Relaxed surfaces of CoFe7Si4O16 (Pc)

Miller indices refer to the conventional cell with roughly a = 7.8 Å, b = 10.5 Å, c = 7.8 Å, beta = 103.2°. A slab's termination, or an adsorbate's site, needn't be the most stable one. Unless it was free, the lattice is the bulk crystal's, which may come from another functional.

A (010) slab with H2O added as an adsorbate (Co2Fe14H2O33Si8, net moment 2 μB), relaxed in r2SCAN+U with the first 18 atoms held:
59
Lattice="7.774 0 0 -1.7527 7.5754 0 0 0 23.9743" pbc="T T F"
Fe 0.489 3.075 6.229
O 4.299 0.865 6.337
O -0.475 4.661 6.338
Co 3.505 6.873 6.263
O 2.25 2.495 6.351
O 5.251 6.302 6.394
Si 2.886 1.184 7.067
Si 5.89 4.976 7.079
O 4.896 3.718 7.258
O 0.137 7.505 7.253
O -0.338 2.028 7.672
O 2.676 5.806 7.668
Fe 5.357 1.92 8.105
Fe 3.036 3.757 8.104
Fe 0.599 5.703 8.098
Fe -1.715 7.547 8.107
O 3.327 1.736 8.578
O 6.349 5.517 8.588
O 5.877 0.05 9.048
O 1.114 3.842 9.072
Si 0.099 2.576 9.192
Si 3.114 6.356 9.188
O 0.694 1.231 9.893
O 6.428 2.843 9.891
O 3.705 5.016 9.898
O 1.676 6.646 9.892
Fe 2.654 0.898 10.396
Fe 5.661 4.666 10.419
Fe 6.559 0.879 11.075
Fe 1.779 4.666 11.08
O 4.611 1.241 11.601
O 2.564 2.846 11.586
O -0.17 4.989 11.589
O 5.564 6.615 11.6
Si 3.996 2.576 12.32
Si -0.758 6.334 12.281
O 2.002 0.032 12.38
O 5.008 3.839 12.436
O 7.242 1.712 12.899
O 2.447 5.517 12.928
Fe 2.207 7.529 13.247
Fe 1.464 1.905 13.35
Fe 4.522 5.659 13.424
Fe 6.905 3.741 13.464
O 3.504 1.962 13.794
O -1.157 5.815 13.824
O 4.019 7.485 14.227
O 1.032 3.7 14.271
Si 6.745 1.2 14.405
Si 2.082 4.913 14.436
O 6.042 2.52 15.039
O 3.549 4.466 15.02
O 0.37 0.831 15.171
Fe -0.307 6.876 15.223
O 1.483 6.22 15.25
Co 4.088 2.719 15.459
H 3.988 0.147 15.975
O 4.201 0.996 16.443
H 5.129 0.894 16.688

A (010) slab with H2O added as an adsorbate (Co2Fe14H2O33Si8), relaxed in r2SCAN+U with the first 18 atoms held:
59
Lattice="7.774 0 0 -1.7527 7.5754 0 0 0 23.9743" pbc="T T F"
Fe 0.489 3.075 6.229
O 4.299 0.865 6.337
O -0.475 4.661 6.338
Co 3.505 6.873 6.263
O 2.25 2.495 6.351
O 5.251 6.302 6.394
Si 2.886 1.184 7.067
Si 5.89 4.976 7.079
O 4.896 3.718 7.258
O 0.137 7.505 7.253
O -0.338 2.028 7.672
O 2.676 5.806 7.668
Fe 5.357 1.92 8.105
Fe 3.036 3.757 8.104
Fe 0.599 5.703 8.098
Fe -1.715 7.547 8.107
O 3.327 1.736 8.578
O 6.349 5.517 8.588
O 5.878 0.049 9.045
O 1.116 3.843 9.072
Si 0.098 2.58 9.191
Si 3.114 6.357 9.188
O 0.688 1.232 9.895
O 6.429 2.855 9.89
O 3.704 5.019 9.902
O 1.675 6.644 9.892
Fe 2.651 0.89 10.392
Fe 5.665 4.672 10.419
Fe 6.573 0.868 11.071
Fe 1.793 4.668 11.092
O 4.629 1.227 11.576
O 2.577 2.838 11.565
O -0.153 4.983 11.605
O 5.574 6.602 11.597
Si 4.012 2.561 12.287
Si -0.752 6.331 12.289
O 2.01 0.026 12.387
O 5.016 3.828 12.447
O 7.259 1.7 12.901
O 2.46 5.504 12.961
Fe 2.215 7.52 13.255
Fe 1.486 1.908 13.362
Fe -0.832 3.736 13.428
Fe 4.517 5.651 13.453
O 3.533 1.953 13.761
O -1.165 5.804 13.826
O 4.026 7.491 14.24
O 1.039 3.701 14.28
Si 6.778 1.183 14.41
Si 2.073 4.927 14.48
O 6.114 2.514 15.061
O 3.512 4.526 15.125
O 0.403 0.832 15.168
Fe -0.324 6.855 15.238
O 1.46 6.24 15.266
Co 4.234 2.762 15.388
H 3.912 0.225 16.137
O 3.987 1.077 16.627
H 4.755 0.961 17.197
